Relaxed structures from a DFT study of CH3CH adsorbed on Mo/Si-terminated tetragonal MoSi2(110)

They can include metastable forms and reference structures, such as a clean host or a free molecule. Learned potentials proposed many of the starting structures, and made any amorphous part.

A slab (C2H4Mo28Si56), relaxed in rev-vdW-DF2 with the first 42 atoms held:
90
Lattice="12.0174 0 0 -6.0044 10.4182 0 0 0 22.5" pbc="T T F"
Si 10.746 0.245 6
Mo 8.155 0.744 6
Si 5.564 1.243 6
Si 3.021 1.733 6
Mo 0.43 2.232 6
Si 9.857 2.732 6
Si 7.314 3.222 6
Mo 4.723 3.721 6
Si 2.132 4.22 6
Si -0.411 4.71 6
Mo -3.002 5.209 6
Si 6.424 5.708 6
Si 3.881 6.198 6
Mo 1.29 6.697 6
Si -1.301 7.197 6
Si -3.844 7.686 6
Mo 5.583 8.186 6
Si 2.992 8.685 6
Si 0.449 9.175 6
Mo -2.142 9.674 6
Si -4.733 10.173 6
Mo 0 0 8.274
Si 9.426 0.499 8.274
Si 6.884 0.989 8.274
Mo 4.293 1.488 8.274
Si 1.702 1.988 8.274
Si -0.841 2.477 8.274
Mo 8.585 2.977 8.274
Si 5.994 3.476 8.274
Si 3.451 3.966 8.274
Mo 0.86 4.465 8.274
Si -1.731 4.964 8.274
Si 7.744 5.454 8.274
Mo 5.153 5.953 8.274
Si 2.562 6.452 8.274
Si 0.019 6.942 8.274
Mo -2.572 7.441 8.274
Si 6.854 7.941 8.274
Si 4.312 8.431 8.274
Mo 1.721 8.93 8.274
Si -0.871 9.429 8.274
Si -3.413 9.919 8.274
Mo 8.153 0.745 10.521
Mo 0.433 2.232 10.515
Mo 4.724 3.734 10.499
Mo 9.014 5.197 10.506
Mo 1.29 6.696 10.517
Mo 5.581 8.185 10.519
Si 10.746 0.247 10.572
Si 5.569 1.254 10.571
Si 3.022 1.746 10.57
Si 9.859 2.726 10.563
Si 7.311 3.221 10.559
Si 2.132 4.222 10.56
Si -0.415 4.705 10.565
Si 6.427 5.706 10.564
Si 3.879 6.202 10.565
Si -1.294 7.177 10.574
Si -3.856 7.672 10.575
Si 2.994 8.686 10.574
Si 0.454 9.168 10.558
Mo -2.143 9.665 10.591
Si -4.739 10.169 10.556
Mo 0.006 0.006 12.72
Mo 4.309 1.568 12.712
Mo 8.587 2.977 12.71
Mo 0.859 4.462 12.714
Mo 5.15 5.956 12.711
Mo -2.581 7.393 12.739
Mo 1.718 8.931 12.721
Si 9.406 0.499 12.826
Si 6.907 1.004 12.842
Si 1.684 2.005 12.835
Si -0.817 2.477 12.813
Si 5.986 3.498 12.794
Si 3.465 3.984 12.79
Si -1.756 4.971 12.809
Si 7.77 5.455 12.811
Si 2.534 6.456 12.822
Si 0.056 6.935 12.838
Si 6.819 7.944 12.839
Si 4.338 8.437 12.834
Si -0.814 9.459 12.86
Si -3.454 9.966 12.86
C -2.211 9.312 14.198
H -2.436 8.172 14.513
H 4.126 0.591 15.531
C -2.092 9.93 15.596
H -1.276 9.462 16.17
H -3.027 9.808 16.167

A slab (C2H4Mo28Si56), relaxed in rev-vdW-DF2 with the first 42 atoms held:
90
Lattice="12.0174 0 0 -6.0044 10.4182 0 0 0 22.5" pbc="T T F"
Si 10.746 0.245 6
Mo 8.155 0.744 6
Si 5.564 1.243 6
Si 3.021 1.733 6
Mo 0.43 2.232 6
Si 9.857 2.732 6
Si 7.314 3.222 6
Mo 4.723 3.721 6
Si 2.132 4.22 6
Si -0.411 4.71 6
Mo -3.002 5.209 6
Si 6.424 5.708 6
Si 3.881 6.198 6
Mo 1.29 6.697 6
Si -1.301 7.197 6
Si -3.844 7.686 6
Mo 5.583 8.186 6
Si 2.992 8.685 6
Si 0.449 9.175 6
Mo -2.142 9.674 6
Si -4.733 10.173 6
Mo 0 0 8.274
Si 9.426 0.499 8.274
Si 6.884 0.989 8.274
Mo 4.293 1.488 8.274
Si 1.702 1.988 8.274
Si -0.841 2.477 8.274
Mo 8.585 2.977 8.274
Si 5.994 3.476 8.274
Si 3.451 3.966 8.274
Mo 0.86 4.465 8.274
Si -1.731 4.964 8.274
Si 7.744 5.454 8.274
Mo 5.153 5.953 8.274
Si 2.562 6.452 8.274
Si 0.019 6.942 8.274
Mo -2.572 7.441 8.274
Si 6.854 7.941 8.274
Si 4.312 8.431 8.274
Mo 1.721 8.93 8.274
Si -0.871 9.429 8.274
Si -3.413 9.919 8.274
Mo 8.153 0.731 10.506
Mo 0.43 2.231 10.517
Mo 4.721 3.72 10.519
Mo 1.288 6.698 10.521
Mo 5.586 8.185 10.515
Mo -2.14 9.687 10.5
Si 10.742 0.24 10.565
Si 5.567 1.241 10.564
Si 3.019 1.737 10.565
Si 9.863 2.712 10.574
Si 7.301 3.207 10.575
Si 2.133 4.221 10.574
Si -0.407 4.703 10.558
Mo 9.014 5.199 10.591
Si 6.419 5.704 10.557
Si 3.881 6.199 10.572
Si -1.296 7.207 10.571
Si -3.843 7.699 10.57
Si 2.994 8.679 10.563
Si 0.446 9.173 10.559
Si -4.733 10.175 10.56
Mo 4.29 1.491 12.712
Mo 8.576 2.927 12.739
Mo 0.858 4.466 12.721
Mo 5.159 5.959 12.72
Mo -2.556 7.52 12.712
Mo 1.723 8.93 12.71
Mo 6.011 10.415 12.714
Si 9.401 0.505 12.809
Si 6.91 0.99 12.811
Si 1.674 1.991 12.822
Si -0.804 2.469 12.838
Si 5.958 3.479 12.84
Si 3.478 3.972 12.834
Si 2.541 6.452 12.826
Si 0.043 6.957 12.842
Si 6.837 7.958 12.835
Si 4.336 8.43 12.813
Si -0.879 9.451 12.794
Si -3.4 9.937 12.79
Si -1.674 4.995 12.86
Si 7.703 5.502 12.86
C 8.946 4.846 14.198
H 8.722 3.705 14.509
H -2.738 6.538 15.538
C -2.95 5.458 15.598
H -2.131 4.989 16.168
H 8.134 5.331 16.171

A slab (C2H4Mo28Si56), relaxed in rev-vdW-DF2 with the first 42 atoms held:
90
Lattice="12.0174 0 0 -6.0044 10.4182 0 0 0 22.5" pbc="T T F"
Si 10.746 0.245 6
Mo 8.155 0.744 6
Si 5.564 1.243 6
Si 3.021 1.733 6
Mo 0.43 2.232 6
Si 9.857 2.732 6
Si 7.314 3.222 6
Mo 4.723 3.721 6
Si 2.132 4.22 6
Si -0.411 4.71 6
Mo -3.002 5.209 6
Si 6.424 5.708 6
Si 3.881 6.198 6
Mo 1.29 6.697 6
Si -1.301 7.197 6
Si -3.844 7.686 6
Mo 5.583 8.186 6
Si 2.992 8.685 6
Si 0.449 9.175 6
Mo -2.142 9.674 6
Si -4.733 10.173 6
Mo 0 0 8.274
Si 9.426 0.499 8.274
Si 6.884 0.989 8.274
Mo 4.293 1.488 8.274
Si 1.702 1.988 8.274
Si -0.841 2.477 8.274
Mo 8.585 2.977 8.274
Si 5.994 3.476 8.274
Si 3.451 3.966 8.274
Mo 0.86 4.465 8.274
Si -1.731 4.964 8.274
Si 7.744 5.454 8.274
Mo 5.153 5.953 8.274
Si 2.562 6.452 8.274
Si 0.019 6.942 8.274
Mo -2.572 7.441 8.274
Si 6.854 7.941 8.274
Si 4.312 8.431 8.274
Mo 1.721 8.93 8.274
Si -0.871 9.429 8.274
Si -3.413 9.919 8.274
Mo 8.157 0.745 10.523
Si 3.028 1.732 10.545
Mo 4.722 3.717 10.524
Mo -3.004 5.211 10.518
Mo 1.293 6.702 10.509
Mo 5.586 8.18 10.507
Mo -2.139 9.671 10.5
Si 10.746 0.25 10.576
Si 5.566 1.24 10.569
Mo 0.432 2.253 10.558
Si 9.86 2.737 10.588
Si 7.309 3.22 10.568
Si 2.14 4.232 10.577
Si -0.402 4.705 10.597
Si 6.425 5.705 10.569
Si 3.878 6.199 10.568
Si -1.297 7.194 10.552
Si -3.845 7.687 10.565
Si 2.998 8.688 10.564
Si 0.451 9.18 10.559
Si -4.731 10.167 10.555
Mo 4.279 1.464 12.715
Mo 8.568 2.978 12.722
Mo 5.148 5.955 12.714
Mo -2.559 7.444 12.71
Mo 1.718 8.912 12.712
Mo 6.024 10.379 12.701
Si 6.903 0.979 12.828
Si 1.74 1.94 12.761
Mo 0.863 4.471 12.816
Si -1.791 4.952 12.796
Si 7.761 5.448 12.831
Si 2.535 6.464 12.806
Si 0.031 6.981 12.769
Si 6.83 7.923 12.808
Si 4.344 8.414 12.815
Si -0.897 9.434 12.8
Si -3.395 9.885 12.798
Si 9.388 0.482 12.854
Si 5.945 3.473 12.856
Si 3.489 3.956 12.867
Si -0.957 2.367 13.083
C 0.213 3.003 14.426
H 0.639 5.213 14.661
H 0.784 2.221 14.949
C 0.154 4.286 15.193
H -0.869 4.644 15.404
H 0.746 4.242 16.12

A slab (C2H4Mo28Si56), relaxed in rev-vdW-DF2 with the first 42 atoms held:
90
Lattice="12.0174 0 0 -6.0044 10.4182 0 0 0 22.5" pbc="T T F"
Si 10.746 0.245 6
Mo 8.155 0.744 6
Si 5.564 1.243 6
Si 3.021 1.733 6
Mo 0.43 2.232 6
Si 9.857 2.732 6
Si 7.314 3.222 6
Mo 4.723 3.721 6
Si 2.132 4.22 6
Si -0.411 4.71 6
Mo -3.002 5.209 6
Si 6.424 5.708 6
Si 3.881 6.198 6
Mo 1.29 6.697 6
Si -1.301 7.197 6
Si -3.844 7.686 6
Mo 5.583 8.186 6
Si 2.992 8.685 6
Si 0.449 9.175 6
Mo -2.142 9.674 6
Si -4.733 10.173 6
Mo 0 0 8.274
Si 9.426 0.499 8.274
Si 6.884 0.989 8.274
Mo 4.293 1.488 8.274
Si 1.702 1.988 8.274
Si -0.841 2.477 8.274
Mo 8.585 2.977 8.274
Si 5.994 3.476 8.274
Si 3.451 3.966 8.274
Mo 0.86 4.465 8.274
Si -1.731 4.964 8.274
Si 7.744 5.454 8.274
Mo 5.153 5.953 8.274
Si 2.562 6.452 8.274
Si 0.019 6.942 8.274
Mo -2.572 7.441 8.274
Si 6.854 7.941 8.274
Si 4.312 8.431 8.274
Mo 1.721 8.93 8.274
Si -0.871 9.429 8.274
Si -3.413 9.919 8.274
Mo 8.162 0.74 10.502
Mo 0.435 2.231 10.525
Si 7.32 3.219 10.55
Mo 4.724 3.73 10.541
Mo -3 5.205 10.519
Mo 1.285 6.704 10.51
Mo 5.581 8.197 10.504
Mo -2.14 9.669 10.508
Si 10.749 0.249 10.565
Si 5.565 1.238 10.557
Si 3.026 1.743 10.583
Si 9.864 2.728 10.567
Si 2.144 4.226 10.593
Si -0.413 4.708 10.565
Si 6.421 5.716 10.596
Si 3.893 6.194 10.592
Si -1.301 7.192 10.573
Si -3.846 7.686 10.562
Si 2.998 8.684 10.561
Si 0.446 9.178 10.561
Si -4.726 10.176 10.566
Mo 4.312 1.466 12.717
Mo 8.585 2.95 12.712
Mo 0.854 4.476 12.714
Mo -2.587 7.437 12.717
Mo 1.717 8.934 12.707
Mo 6.019 10.402 12.717
Si 9.402 0.485 12.805
Si 6.907 0.972 12.791
Si -0.81 2.473 12.833
Si 6.025 3.43 12.755
Si -1.769 4.951 12.848
Si 7.773 5.435 12.838
Mo 5.15 5.964 12.806
Si 2.519 6.443 12.767
Si 0.037 6.945 12.83
Si 6.815 7.915 12.791
Si 4.323 8.443 12.814
Si -0.9 9.405 12.81
Si -3.381 9.915 12.809
Si 1.678 1.984 12.851
Si 3.362 3.853 13.186
C 4.308 4.723 14.567
H 5.01 4.014 15.035
H 2.773 6.132 15.273
C 3.665 5.593 15.641
H 4.364 6.359 16.018
H 3.346 4.983 16.505

A slab (C2H4Mo28Si56), relaxed in rev-vdW-DF2 with the first 42 atoms held:
90
Lattice="12.0174 0 0 -6.0044 10.4182 0 0 0 22.5" pbc="T T F"
Si 10.746 0.245 6
Mo 8.155 0.744 6
Si 5.564 1.243 6
Si 3.021 1.733 6
Mo 0.43 2.232 6
Si 9.857 2.732 6
Si 7.314 3.222 6
Mo 4.723 3.721 6
Si 2.132 4.22 6
Si -0.411 4.71 6
Mo -3.002 5.209 6
Si 6.424 5.708 6
Si 3.881 6.198 6
Mo 1.29 6.697 6
Si -1.301 7.197 6
Si -3.844 7.686 6
Mo 5.583 8.186 6
Si 2.992 8.685 6
Si 0.449 9.175 6
Mo -2.142 9.674 6
Si -4.733 10.173 6
Mo 0 0 8.274
Si 9.426 0.499 8.274
Si 6.884 0.989 8.274
Mo 4.293 1.488 8.274
Si 1.702 1.988 8.274
Si -0.841 2.477 8.274
Mo 8.585 2.977 8.274
Si 5.994 3.476 8.274
Si 3.451 3.966 8.274
Mo 0.86 4.465 8.274
Si -1.731 4.964 8.274
Si 7.744 5.454 8.274
Mo 5.153 5.953 8.274
Si 2.562 6.452 8.274
Si 0.019 6.942 8.274
Mo -2.572 7.441 8.274
Si 6.854 7.941 8.274
Si 4.312 8.431 8.274
Mo 1.721 8.93 8.274
Si -0.871 9.429 8.274
Si -3.413 9.919 8.274
Mo 8.153 0.744 10.507
Mo 4.721 3.719 10.524
Mo 9.013 5.196 10.507
Mo 1.293 6.71 10.505
Mo 5.585 8.186 10.523
Mo -2.146 9.681 10.549
Si 10.732 0.244 10.559
Si 5.573 1.248 10.569
Si 3.023 1.737 10.578
Mo 0.438 2.228 10.551
Si 9.863 2.727 10.58
Si 7.312 3.219 10.561
Si 2.132 4.242 10.561
Si -0.415 4.719 10.561
Si 6.424 5.699 10.561
Si 3.883 6.207 10.559
Si -1.296 7.187 10.56
Si -3.845 7.663 10.562
Si 2.995 8.685 10.564
Si 0.447 9.18 10.576
Si -4.732 10.166 10.589
Mo 4.293 1.51 12.735
Mo 8.572 2.964 12.714
Mo 0.839 4.512 12.715
Mo 5.151 5.952 12.707
Mo -2.549 7.396 12.713
Mo 1.739 8.941 12.716
Mo 6.026 10.387 12.746
Si 9.428 0.502 12.81
Si 6.908 0.983 12.818
Si 1.707 2.223 12.788
Si 5.972 3.462 12.821
Si 3.486 4.004 12.843
Si -1.76 4.921 12.819
Si 7.765 5.445 12.812
Si 2.542 6.464 12.806
Si 0.05 6.987 12.816
Si 4.345 8.443 12.828
Si -3.391 9.698 12.797
Si -0.834 2.49 12.885
Si 6.822 7.901 12.85
Si -0.873 9.419 12.871
C 2.008 0.708 13.923
H 0.95 0.359 14.422
H 3.879 1.375 14.95
C 2.84 1.01 15.181
H 2.984 0.106 15.794
H 2.383 1.81 15.787
